Relaxed structures from a DFT study of these cases:
- interstitial H in Mo3Al (Pm-3n)
- off-center H on Al's site in Mo3Al (Pm-3n)
- off-center H on Mo's site in Mo3Al (Pm-3n)

They can include metastable forms and reference structures, such as a clean host or a free molecule. Learned potentials proposed many of the starting structures, and made any amorphous part.

A periodic cell (Al53HMo162), relaxed in r2SCAN:
216
Lattice="14.8408 0 0 0 14.8408 0 0 0 14.8408" pbc="T T T"
Al 4.927 0 0
Al 9.929 0.003 0
Mo 2.445 1.231 0
Mo 7.423 1.232 0
Mo 12.418 1.221 0
Mo 2.478 3.704 0
Mo 7.421 3.708 0
Mo 12.362 3.701 0
Al 4.946 4.947 0
Al 9.896 4.947 0
Al 14.839 4.908 0
Mo 2.467 6.18 0
Mo 7.421 6.183 0
Mo 12.372 6.179 0
Mo 2.472 8.658 0
Mo 7.422 8.659 0
Mo 12.372 8.66 0
Al 0.001 9.913 0
Al 4.948 9.896 0
Al 9.898 9.897 0
Mo 2.477 11.133 0
Mo 7.421 11.135 0
Mo 12.368 11.141 0
Mo 2.431 13.627 0
Mo 7.425 13.61 0
Mo 12.406 13.618 0
H 0.522 13.847 0
Mo 0 2.422 1.224
Mo 4.944 2.471 1.236
Mo 9.895 2.473 1.236
Mo 0 7.418 1.232
Mo 4.946 7.421 1.236
Mo 9.895 7.421 1.236
Mo 0.001 12.397 1.243
Mo 4.948 12.37 1.236
Mo 9.901 12.372 1.236
Mo 1.22 -0.001 2.432
Mo 13.614 0.006 2.434
Mo 6.181 0 2.471
Mo 8.661 0.001 2.469
Mo 11.139 -0.001 2.479
Al 2.469 2.469 2.471
Al 7.42 2.472 2.472
Al 12.369 2.472 2.47
Mo 1.235 4.945 2.472
Mo 3.709 4.944 2.473
Mo 6.183 4.946 2.473
Mo 8.657 4.947 2.473
Mo 11.131 4.945 2.473
Mo 13.606 4.944 2.472
Al 2.473 7.42 2.472
Al 7.42 7.421 2.473
Al 12.368 7.419 2.472
Mo 1.235 9.896 2.472
Mo 3.71 9.895 2.474
Mo 6.184 9.895 2.473
Mo 8.658 9.895 2.473
Mo 11.132 9.896 2.474
Mo 13.605 9.895 2.472
Al 2.475 12.368 2.471
Al 7.423 12.37 2.473
Al 12.375 12.371 2.473
Mo 3.7 14.839 2.476
Mo 0 2.478 3.703
Mo 4.944 2.473 3.709
Mo 9.895 2.473 3.71
Mo 0 7.419 3.708
Mo 4.946 7.42 3.71
Mo 9.894 7.421 3.709
Mo 0.002 12.364 3.713
Mo 4.946 12.368 3.71
Mo 9.897 12.368 3.71
Al -0.001 0.002 4.916
Al 4.945 0 4.945
Al 9.895 0.001 4.946
Mo 2.469 1.234 4.944
Mo 7.42 1.236 4.946
Mo 12.369 1.235 4.945
Mo 2.472 3.709 4.945
Mo 7.42 3.709 4.946
Mo 12.368 3.71 4.945
Al 0 4.945 4.946
Al 4.946 4.946 4.947
Al 9.894 4.947 4.946
Mo 2.473 6.183 4.946
Mo 7.42 6.183 4.946
Mo 12.368 6.183 4.946
Mo 2.473 8.657 4.946
Mo 7.421 8.658 4.946
Mo 12.368 8.658 4.946
Al 0 9.893 4.947
Al 4.947 9.894 4.947
Al 9.894 9.894 4.947
Mo 2.473 11.131 4.945
Mo 7.42 11.132 4.946
Mo 12.368 11.131 4.946
Mo 2.471 13.605 4.946
Mo 7.42 13.605 4.946
Mo 12.369 13.605 4.948
Mo -0.001 2.469 6.181
Mo 4.945 2.473 6.183
Mo 9.894 2.473 6.183
Mo 0 7.419 6.182
Mo 4.946 7.42 6.184
Mo 9.894 7.42 6.183
Mo -0.001 12.371 6.184
Mo 4.946 12.368 6.183
Mo 9.894 12.368 6.183
Mo 1.231 0.001 7.42
Mo 3.706 0 7.42
Mo 6.182 0 7.42
Mo 8.658 0 7.42
Mo 11.133 0 7.42
Mo 13.609 0.001 7.42
Al 2.471 2.472 7.42
Al 7.419 2.473 7.42
Al 12.368 2.473 7.42
Mo 1.236 4.946 7.42
Mo 3.709 4.946 7.42
Mo 6.183 4.946 7.42
Mo 8.657 4.946 7.42
Mo 11.131 4.947 7.42
Mo 13.604 4.946 7.42
Al 2.473 7.42 7.42
Al 7.42 7.42 7.42
Al 12.368 7.42 7.42
Mo 1.236 9.894 7.42
Mo 3.709 9.894 7.42
Mo 6.184 9.894 7.42
Mo 8.657 9.894 7.42
Mo 11.131 9.894 7.42
Mo 13.604 9.894 7.42
Al 2.473 12.368 7.42
Al 7.42 12.368 7.42
Al 12.367 12.368 7.42
Mo -0.001 2.469 8.659
Mo 4.945 2.473 8.658
Mo 9.894 2.473 8.657
Mo 0 7.419 8.658
Mo 4.946 7.42 8.657
Mo 9.894 7.42 8.657
Mo -0.001 12.371 8.657
Mo 4.946 12.368 8.658
Mo 9.894 12.368 8.658
Al -0.001 0.002 9.925
Al 4.945 0 9.896
Al 9.895 0.001 9.895
Mo 2.469 1.234 9.897
Mo 7.42 1.236 9.894
Mo 12.369 1.235 9.896
Mo 2.472 3.709 9.896
Mo 7.42 3.709 9.895
Mo 12.368 3.71 9.896
Al 0 4.945 9.895
Al 4.946 4.946 9.894
Al 9.894 4.947 9.894
Mo 2.473 6.183 9.895
Mo 7.42 6.183 9.895
Mo 12.368 6.183 9.895
Mo 2.473 8.657 9.894
Mo 7.421 8.658 9.894
Mo 12.368 8.658 9.894
Al 0 9.893 9.894
Al 4.947 9.894 9.894
Al 9.894 9.894 9.894
Mo 2.473 11.131 9.895
Mo 7.42 11.132 9.895
Mo 12.368 11.131 9.895
Mo 2.471 13.605 9.895
Mo 7.42 13.605 9.895
Mo 12.369 13.605 9.893
Mo 0 2.478 11.138
Mo 4.944 2.473 11.131
Mo 9.895 2.473 11.131
Mo 0 7.419 11.133
Mo 4.946 7.42 11.131
Mo 9.894 7.421 11.131
Mo 0.002 12.364 11.128
Mo 4.946 12.368 11.131
Mo 9.897 12.368 11.131
Mo 1.22 -0.001 12.409
Mo 6.181 0 12.37
Mo 8.661 0.001 12.372
Mo 11.139 -0.001 12.362
Mo 13.614 0.006 12.407
Al 2.469 2.469 12.37
Al 7.42 2.472 12.368
Al 12.369 2.472 12.371
Mo 1.235 4.945 12.369
Mo 3.709 4.944 12.367
Mo 6.183 4.946 12.368
Mo 8.657 4.947 12.368
Mo 11.131 4.945 12.368
Mo 13.606 4.944 12.369
Al 2.473 7.42 12.368
Al 7.42 7.421 12.368
Al 12.368 7.419 12.369
Mo 1.235 9.896 12.369
Mo 3.71 9.895 12.367
Mo 6.184 9.895 12.368
Mo 8.658 9.895 12.368
Mo 11.132 9.896 12.367
Mo 13.605 9.895 12.368
Al 2.475 12.368 12.369
Al 7.423 12.37 12.368
Al 12.375 12.371 12.368
Mo 3.7 14.839 12.365
Mo 0 2.422 13.616
Mo 4.944 2.471 13.605
Mo 9.895 2.473 13.605
Mo 0 7.418 13.609
Mo 4.946 7.421 13.604
Mo 9.895 7.421 13.604
Mo 0.001 12.397 13.597
Mo 4.948 12.37 13.605
Mo 9.901 12.372 13.605

A periodic cell (Al54HMo161), relaxed in r2SCAN:
216
Lattice="14.8408 0 0 0 14.8408 0 0 0 14.8408" pbc="T T T"
Al 4.964 0 0.003
Al 9.914 0 0.009
Mo 7.425 1.236 0.005
Mo 2.473 3.709 0.007
Mo 7.421 3.709 0.002
Mo 12.366 3.71 0.003
Al 0 4.946 0
Al 4.946 4.946 -0.001
Al 9.894 4.945 0.001
Mo 7.42 6.184 -0.001
Mo 12.366 6.184 0.001
Mo 7.42 8.657 -0.001
Mo 12.366 8.657 0.001
Al 0 9.895 0
Al 4.946 9.894 -0.001
Al 9.894 9.896 0.001
Mo 2.473 11.131 0.007
Mo 7.421 11.131 0.002
Mo 12.366 11.131 0.003
Mo 7.425 13.605 0.005
Al 0.054 0 0.055
Mo 4.93 2.478 1.237
Mo 9.897 2.466 1.238
Mo 14.809 2.5 1.246
Mo 0.002 7.42 1.235
Mo 4.947 7.42 1.236
Mo 9.893 7.42 1.238
Mo 14.809 12.341 1.246
Mo 4.93 12.363 1.237
Mo 9.897 12.374 1.238
Mo 3.647 0 2.451
Mo 6.142 0 2.471
Mo 8.661 0 2.471
Mo 11.179 0 2.475
Mo 13.685 0 2.474
Al 2.425 2.434 2.464
Al 7.408 2.464 2.472
Al 12.361 2.46 2.474
Mo 3.703 4.933 2.473
Mo 6.18 4.946 2.472
Mo 8.653 4.941 2.473
Mo 11.13 4.946 2.474
Mo 13.604 4.948 2.474
Mo 1.237 4.952 2.474
Al 2.477 7.42 2.471
Al 7.42 7.42 2.473
Al 12.368 7.42 2.474
Mo 1.237 9.889 2.474
Mo 3.703 9.908 2.473
Mo 6.18 9.895 2.472
Mo 8.653 9.9 2.473
Mo 11.13 9.895 2.474
Mo 13.604 9.892 2.474
Al 2.425 12.406 2.464
Al 7.408 12.377 2.472
Al 12.361 12.38 2.474
H 2.081 0 3.614
Mo 4.925 2.48 3.706
Mo 9.895 2.466 3.71
Mo 14.802 2.513 3.713
Mo 0.002 7.42 3.712
Mo 4.947 7.42 3.709
Mo 9.893 7.42 3.709
Mo 14.802 12.328 3.713
Mo 4.925 12.361 3.706
Mo 9.895 12.374 3.71
Al 0.048 0 4.901
Al 4.954 0 4.935
Al 9.908 0 4.938
Mo 7.417 1.236 4.939
Mo 2.467 3.727 4.937
Mo 7.418 3.709 4.943
Mo 12.365 3.71 4.946
Al 4.946 4.948 4.947
Al 9.892 4.945 4.946
Al 14.837 4.953 4.95
Mo 2.472 6.186 4.949
Mo 7.42 6.184 4.947
Mo 12.363 6.184 4.948
Mo 2.472 8.655 4.949
Mo 7.42 8.657 4.947
Mo 12.363 8.657 4.948
Al 4.946 9.893 4.947
Al 9.892 9.896 4.946
Al 14.837 9.888 4.95
Mo 2.467 11.114 4.937
Mo 7.418 11.132 4.943
Mo 12.365 11.131 4.946
Mo 7.417 13.605 4.939
Mo 12.388 1.235 4.953
Mo 2.501 1.259 4.967
Mo 2.501 13.582 4.967
Mo 12.388 13.606 4.953
Mo 0.001 2.467 6.185
Mo 4.941 2.473 6.182
Mo 9.894 2.47 6.183
Mo 4.945 7.42 6.184
Mo 9.891 7.42 6.184
Mo 14.838 7.42 6.186
Mo 0.001 12.374 6.185
Mo 4.941 12.368 6.182
Mo 9.894 12.37 6.183
Mo 1.238 0 7.422
Mo 3.706 0 7.414
Mo 6.182 0 7.416
Mo 8.661 0 7.414
Mo 11.135 0 7.419
Mo 13.611 0 7.406
Al 2.472 2.482 7.424
Al 7.42 2.472 7.416
Al 12.368 2.474 7.422
Mo 1.236 4.95 7.421
Mo 6.183 4.945 7.418
Mo 8.657 4.945 7.419
Mo 11.13 4.945 7.419
Mo 13.603 4.947 7.423
Mo 3.71 4.953 7.422
Al 2.471 7.42 7.423
Al 7.419 7.42 7.42
Al 12.365 7.42 7.421
Mo 1.236 9.891 7.421
Mo 3.71 9.888 7.422
Mo 6.183 9.896 7.418
Mo 8.657 9.895 7.419
Mo 11.13 9.896 7.419
Mo 13.603 9.894 7.423
Al 2.472 12.359 7.424
Al 7.42 12.369 7.416
Al 12.368 12.367 7.422
Mo 0.001 2.475 8.656
Mo 4.948 2.475 8.655
Mo 9.894 2.474 8.658
Mo 4.947 7.42 8.657
Mo 9.893 7.42 8.657
Mo 14.839 7.42 8.659
Mo 0.001 12.366 8.656
Mo 4.948 12.366 8.655
Mo 9.894 12.367 8.658
Al 4.944 0 9.89
Al 9.894 0 9.894
Al 14.838 0 9.895
Mo 2.471 1.239 9.892
Mo 7.421 1.236 9.892
Mo 12.368 1.236 9.895
Mo 2.474 3.712 9.895
Mo 7.423 3.71 9.893
Mo 12.369 3.711 9.896
Al 0.001 4.947 9.895
Al 4.949 4.947 9.894
Al 9.895 4.947 9.894
Mo 2.474 6.184 9.895
Mo 7.42 6.183 9.893
Mo 12.367 6.183 9.895
Mo 2.474 8.657 9.895
Mo 7.42 8.658 9.893
Mo 12.367 8.657 9.895
Al 0.001 9.894 9.895
Al 4.949 9.894 9.894
Al 9.895 9.894 9.894
Mo 2.474 11.129 9.895
Mo 7.423 11.131 9.893
Mo 12.369 11.13 9.896
Mo 2.471 13.602 9.892
Mo 7.421 13.605 9.892
Mo 12.368 13.605 9.895
Mo 0.002 2.474 11.135
Mo 4.95 2.474 11.129
Mo 9.896 2.474 11.13
Mo -0.001 7.42 11.132
Mo 4.947 7.42 11.131
Mo 9.894 7.42 11.132
Mo 0.002 12.366 11.135
Mo 4.95 12.367 11.129
Mo 9.896 12.367 11.13
Mo 1.237 0 12.366
Mo 3.711 0 12.366
Mo 6.186 0 12.364
Mo 8.663 0 12.373
Mo 11.137 0 12.369
Mo 13.613 0 12.385
Al 2.476 2.474 12.366
Al 7.423 2.473 12.368
Al 12.371 2.473 12.37
Mo 1.237 4.945 12.369
Mo 3.711 4.948 12.366
Mo 6.184 4.945 12.368
Mo 8.658 4.946 12.369
Mo 11.131 4.944 12.37
Mo 13.605 4.948 12.367
Al 2.472 7.42 12.368
Al 7.419 7.42 12.367
Al 12.366 7.42 12.368
Mo 1.237 9.896 12.369
Mo 3.711 9.893 12.366
Mo 6.184 9.896 12.368
Mo 8.658 9.895 12.369
Mo 11.131 9.896 12.37
Mo 13.605 9.893 12.367
Al 2.476 12.367 12.366
Al 7.423 12.368 12.368
Al 12.371 12.368 12.37
Mo 0.005 2.462 13.608
Mo 4.951 2.472 13.603
Mo 9.896 2.471 13.605
Mo 0 7.42 13.604
Mo 4.946 7.42 13.603
Mo 9.892 7.42 13.604
Mo 0.005 12.379 13.608
Mo 4.951 12.369 13.603
Mo 9.896 12.37 13.605
Mo 2.51 1.233 14.812
Mo 12.39 1.235 14.837
Mo 2.473 6.181 14.839
Mo 2.473 8.66 14.839
Mo 2.51 13.608 14.812
Mo 12.39 13.606 14.837
